Relaxed structures: Pm-3m LaCd(100) on Fm-3m Cu(100)

4 cells of LaCd(100) on 9 of Cu(100), with [001] along [011]; the film is strained by −3.1% and −3.1% in the plane and +5.5% along its normal. The learned potential PET-MAD placed the film on the substrate, for up to three pairs of terminations. DFT then relaxed up to 6 Å on each side of the interface, with the rest of the substrate held and the rest of the film rigid, and the same atoms of each slab alone.

The interface (12 Cd, 63 Cu and 12 La atoms), relaxed in r2SCAN+rVV10:
87
Lattice="7.5718 0 0 0 7.5718 0 0 0 38.4" pbc="T T F"
Cu 0 2.523 7.665
Cu 2.524 2.523 7.665
Cu 5.048 2.523 7.665
Cu 0 5.047 7.665
Cu 2.524 5.047 7.665
Cu 5.048 5.047 7.665
Cu 0 7.57 7.665
Cu 2.524 7.57 7.665
Cu 5.048 7.57 7.665
Cu 1.261 1.261 9.383
Cu 3.785 1.261 9.383
Cu 6.309 1.261 9.383
Cu 1.261 3.784 9.383
Cu 3.785 3.784 9.383
Cu 6.309 3.784 9.383
Cu 1.261 6.308 9.383
Cu 3.785 6.308 9.383
Cu 6.309 6.308 9.383
Cu 0.001 0.001 11.161
Cu 2.525 0.001 11.161
Cu 5.048 0.001 11.161
Cu 0.001 2.525 11.161
Cu 2.525 2.525 11.161
Cu 5.048 2.525 11.161
Cu 0.001 5.049 11.161
Cu 2.525 5.049 11.161
Cu 5.048 5.049 11.161
Cu 1.262 1.262 12.915
Cu 3.786 1.262 12.915
Cu 6.31 1.262 12.915
Cu 1.262 3.786 12.915
Cu 3.786 3.786 12.915
Cu 6.31 3.786 12.915
Cu 1.262 6.31 12.915
Cu 3.786 6.31 12.915
Cu 6.31 6.31 12.915
Cu 2.523 2.545 14.695
Cu 5.068 2.546 14.705
Cu 7.553 2.546 14.706
Cu 2.523 5.031 14.697
Cu 5.069 5.031 14.707
Cu 7.553 5.031 14.707
Cu 2.523 7.57 14.682
Cu 5.068 7.57 14.696
Cu 7.553 7.57 14.696
Cu 1.237 1.287 16.396
Cu 3.812 1.287 16.392
Cu 1.236 6.285 16.409
Cu 3.813 6.285 16.405
Cu 6.312 1.296 16.492
Cu 1.227 3.79 16.499
Cu 3.82 3.79 16.494
Cu 6.312 6.277 16.504
Cu 6.312 3.792 16.611
Cu 2.527 0.006 17.992
Cu 2.526 2.482 18.146
Cu 0.043 0.008 18.166
Cu 5.006 0.007 18.157
Cu 2.526 5.09 18.169
Cu 0.049 2.477 18.366
Cu 4.998 2.477 18.355
Cu 0.049 5.099 18.396
Cu 4.999 5.098 18.383
La 2.5 3.718 20.722
La 2.487 7.493 20.676
La 6.283 7.505 20.725
La 6.285 3.722 20.802
Cd 0.651 1.788 22.779
Cd 4.343 1.781 22.775
Cd 0.642 5.649 22.784
Cd 4.352 5.656 22.78
La 2.499 3.722 24.791
La 6.281 3.718 24.762
La 2.496 7.504 24.849
La 6.285 7.509 24.79
Cd 0.604 1.827 26.871
Cd 4.39 1.827 26.871
Cd 0.604 5.613 26.871
Cd 4.39 5.613 26.871
La 2.493 3.712 28.917
La 6.279 3.712 28.917
La 2.493 7.498 28.917
La 6.279 7.498 28.917
Cd 0.602 1.82 30.855
Cd 4.388 1.82 30.855
Cd 0.602 5.606 30.855
Cd 4.388 5.606 30.855

The strained slab of Pm-3m LaCd(100) alone (12 Cd and 12 La atoms), relaxed in r2SCAN+rVV10:
24
Lattice="7.5718 0 0 0 7.5718 0 0 0 23.04" pbc="T T F"
La 2.505 3.733 6.471
La 6.291 3.733 6.471
La 2.505 7.519 6.471
La 6.291 7.519 6.471
Cd 0.612 1.84 8.388
Cd 4.398 1.84 8.388
Cd 0.612 5.626 8.388
Cd 4.398 5.626 8.388
La 2.504 3.733 10.467
La 6.29 3.733 10.467
La 2.504 7.519 10.467
La 6.29 7.519 10.467
Cd 0.61 1.839 12.542
Cd 4.396 1.839 12.542
Cd 0.61 5.625 12.542
Cd 4.396 5.625 12.542
La 2.499 3.725 14.588
La 6.285 3.725 14.588
La 2.499 7.51 14.588
La 6.285 7.51 14.588
Cd 0.608 1.832 16.526
Cd 4.394 1.832 16.526
Cd 0.608 5.618 16.526
Cd 4.394 5.618 16.526

The interface (12 Cd, 63 Cu and 12 La atoms), relaxed in r2SCAN+rVV10:
87
Lattice="7.5718 0 0 0 7.5718 0 0 0 35.84" pbc="T T F"
Cu 0 2.523 6.864
Cu 2.524 2.523 6.864
Cu 5.048 2.523 6.864
Cu 0 5.047 6.864
Cu 2.524 5.047 6.864
Cu 5.048 5.047 6.864
Cu 0 7.57 6.864
Cu 2.524 7.57 6.864
Cu 5.048 7.57 6.864
Cu 1.261 1.261 8.582
Cu 3.785 1.261 8.582
Cu 6.309 1.261 8.582
Cu 1.261 3.784 8.582
Cu 3.785 3.784 8.582
Cu 6.309 3.784 8.582
Cu 1.261 6.308 8.582
Cu 3.785 6.308 8.582
Cu 6.309 6.308 8.582
Cu 0.001 0.001 10.359
Cu 2.525 0.001 10.359
Cu 5.048 0.001 10.359
Cu 0.001 2.525 10.359
Cu 2.525 2.525 10.359
Cu 5.048 2.525 10.359
Cu 0.001 5.049 10.359
Cu 2.525 5.049 10.359
Cu 5.048 5.049 10.359
Cu 1.262 1.262 12.113
Cu 3.786 1.262 12.113
Cu 6.31 1.262 12.113
Cu 1.262 3.786 12.113
Cu 3.786 3.786 12.113
Cu 6.31 3.786 12.113
Cu 1.262 6.31 12.113
Cu 3.786 6.31 12.113
Cu 6.31 6.31 12.113
Cu 0 0 13.886
Cu 2.522 0 13.892
Cu 5.05 0 13.892
Cu 0 2.522 13.892
Cu 2.521 2.521 13.885
Cu 5.051 2.521 13.885
Cu 0 5.05 13.892
Cu 2.521 5.051 13.885
Cu 5.051 5.051 13.885
Cu 3.786 1.255 15.647
Cu 1.255 3.786 15.646
Cu 3.786 3.786 15.614
Cu 6.317 3.786 15.647
Cu 3.786 6.317 15.646
Cu 1.256 1.255 15.674
Cu 6.317 1.255 15.674
Cu 1.256 6.316 15.674
Cu 6.317 6.316 15.674
Cu 2.563 0 17.437
Cu 5.009 0 17.436
Cu 0.001 2.562 17.436
Cu 2.56 2.559 17.384
Cu 5.013 2.559 17.383
Cu 0.001 5.009 17.436
Cu 2.56 5.012 17.383
Cu 5.013 5.012 17.383
Cu 0.001 0 17.465
Cd 1.45 1.45 19.403
Cd 6.122 1.449 19.402
Cd 1.45 6.121 19.402
Cd 6.122 6.122 19.402
La 3.786 3.785 20.109
La 3.787 -0.001 21.043
La 7.57 3.785 21.043
La 0 7.571 21.975
Cd 2.198 2.198 22.97
Cd 5.373 2.197 22.974
Cd 2.198 5.372 22.969
Cd 5.372 5.373 22.973
La 3.783 -0.001 25.18
La 7.569 -0.001 25.18
La 3.783 3.785 25.18
La 7.569 3.785 25.18
Cd 1.895 1.889 27.299
Cd 5.681 1.889 27.299
Cd 1.895 5.675 27.299
Cd 5.681 5.675 27.299
La 0.001 3.781 29.183
La 3.787 3.781 29.183
La 0.001 7.567 29.183
La 3.787 7.567 29.183

The strained slab of Pm-3m LaCd(100) alone (12 Cd and 12 La atoms), relaxed in r2SCAN+rVV10:
24
Lattice="7.5718 0 0 0 7.5718 0 0 0 23.04" pbc="T T F"
Cd 1.888 1.89 6.379
Cd 5.673 1.89 6.379
Cd 1.888 5.676 6.379
Cd 5.673 5.676 6.379
La 3.78 3.783 8.405
La 7.566 3.783 8.405
La 3.78 7.569 8.405
La 7.566 7.569 8.405
Cd 1.887 1.89 10.465
Cd 5.673 1.89 10.465
Cd 1.887 5.676 10.465
Cd 5.673 5.676 10.465
La 3.779 3.784 12.528
La 7.565 3.784 12.528
La 3.779 7.57 12.528
La 7.565 7.57 12.528
Cd 1.891 1.888 14.646
Cd 5.677 1.888 14.646
Cd 1.891 5.674 14.646
Cd 5.677 5.674 14.646
La 3.783 3.78 16.531
La 7.569 3.78 16.531
La 3.783 7.566 16.531
La 7.569 7.566 16.531
